Relaxed crystal structures

Pd4AlSi (Pnma), relaxed in r2SCAN:
{"group": "Pnma", "cell": {"a": 6.669, "b": 3.713, "c": 14.124}, "sites": [["Pd", "4c", 0.0019, 0.25, 0.0747], ["Pd", "4c", 0.0956, 0.25, 0.7764], ["Pd", "4c", 0.1065, 0.25, 0.3434], ["Pd", "4c", 0.1547, 0.25, 0.5675], ["Al", "4c", 0.2623, 0.25, 0.9442], ["Si", "4c", 0.2507, 0.25, 0.189]]}

Pd4Si (Cmmm), relaxed in r2SCAN:
{"group": "Cmmm", "cell": {"a": 3.986, "b": 9.819, "c": 3.871}, "sites": [["Pd", "4i", 0, 0.3569, 0], ["Pd", "4j", 0, 0.1452, 0.5], ["Si", "2a", 0, 0, 0]]}

Pd2Al3 (P-3m1), relaxed in r2SCAN:
{"group": "P-3m1", "cell": {"a": 4.219, "c": 5.158}, "sites": [["Pd", "2d", "1/3", "2/3", 0.1572], ["Al", "1a", 0, 0, 0], ["Al", "2d", "1/3", "2/3", 0.6458]]}

Pd5Al3 (Pbam), relaxed in r2SCAN:
{"group": "Pbam", "cell": {"a": 5.376, "b": 10.511, "c": 4.045}, "sites": [["Pd", "2a", 0, 0, 0], ["Pd", "4g", 0.0959, 0.2673, 0], ["Pd", "4h", 0.1869, 0.6061, 0.5], ["Al", "2c", 0, 0.5, 0], ["Al", "4h", 0.1641, 0.8581, 0.5]]}

Pd5Al2 (Ibam), relaxed in r2SCAN:
{"group": "Ibam", "cell": {"a": 6.183, "b": 12.155, "c": 5.488}, "sites": [["Pd", "4a", 0, 0, 0.25], ["Pd", "8g", 0, 0.2304, 0.25], ["Pd", "8j", 0.1597, 0.4136, 0], ["Al", "8j", 0.2314, 0.6239, 0]]}

Pd5Al (Pnma), relaxed in r2SCAN:
{"group": "Pnma", "cell": {"a": 10.805, "b": 3.992, "c": 8.139}, "sites": [["Pd", "4c", 0.0432, 0.25, 0.2179], ["Pd", "4c", 0.0696, 0.25, 0.5718], ["Pd", "4c", 0.297, 0.25, 0.2152], ["Pd", "4c", 0.3157, 0.25, 0.8854], ["Pd", "4c", 0.336, 0.25, 0.5444], ["Al", "4c", 0.0795, 0.25, 0.8862]]}

Pd4Al3Si (R3), relaxed in r2SCAN:
{"group": "R3", "cell": {"a": 6.891, "c": 8.297}, "sites": [["Pd", "3a", 0, 0, 0], ["Pd", "9b", 0.0349, 0.264, 0.479], ["Al", "9b", 0.1087, 0.7078, 0.9069], ["Si", "3a", 0, 0, 0.7019]]}
